Relaxed structures: Cmcm YGe(001) on Cmc21 SrBi2Ta2O9(100)

4 cells of YGe(001) on 3 of SrBi2Ta2O9(100), with [1-10] along [010]; the film is strained by +4.7% and −4.2% in the plane and −0.3% along its normal. The learned potential PET-MAD placed the film on the substrate, for up to three pairs of terminations. DFT then relaxed up to 6 Å on each side of the interface, with the rest of the substrate held and the rest of the film rigid, and the same atoms of each slab alone.

The strained slab of Cmcm YGe(001) alone (24 Ge and 24 Y atoms), relaxed in r2SCAN+rVV10:
48
Lattice="0 5.5331 0 -16.554 0 0 0 0 23.04" pbc="T T F"
Ge -4.795 1 6.499
Ge -8.934 2.383 6.499
Ge -13.073 3.766 6.498
Ge -0.657 5.15 6.498
Y -11.749 1.129 6.594
Y -15.888 2.512 6.595
Y -3.472 3.895 6.594
Y -7.611 5.279 6.594
Ge -9.483 0.967 8.534
Y -2.408 1.028 8.53
Ge -13.621 2.35 8.534
Y -6.547 2.412 8.53
Ge -1.206 3.733 8.534
Y -10.686 3.795 8.53
Ge -5.344 5.116 8.534
Y -14.824 5.178 8.53
Y -11.774 1.104 10.528
Ge -4.665 1.224 10.539
Y -15.913 2.487 10.528
Ge -8.804 2.607 10.539
Y -3.497 3.871 10.528
Ge -12.943 3.991 10.539
Y -7.636 5.254 10.528
Ge -0.527 5.374 10.539
Ge -9.503 0.936 12.486
Y -2.402 1.02 12.498
Ge -13.641 2.319 12.486
Y -6.541 2.403 12.498
Ge -1.226 3.702 12.486
Y -10.679 3.786 12.498
Ge -5.364 5.085 12.486
Y -14.818 5.17 12.498
Y -11.774 1.103 14.497
Ge -4.679 1.19 14.501
Y -15.912 2.487 14.497
Ge -8.818 2.573 14.501
Y -3.497 3.87 14.497
Ge -12.956 3.956 14.501
Y -7.635 5.253 14.497
Ge -0.541 5.34 14.501
Y -2.428 0.985 16.447
Y -6.566 2.368 16.447
Y -10.705 3.752 16.447
Y -14.843 5.135 16.447
Ge -9.395 1.111 16.511
Ge -13.533 2.495 16.511
Ge -1.117 3.878 16.511
Ge -5.256 5.261 16.511
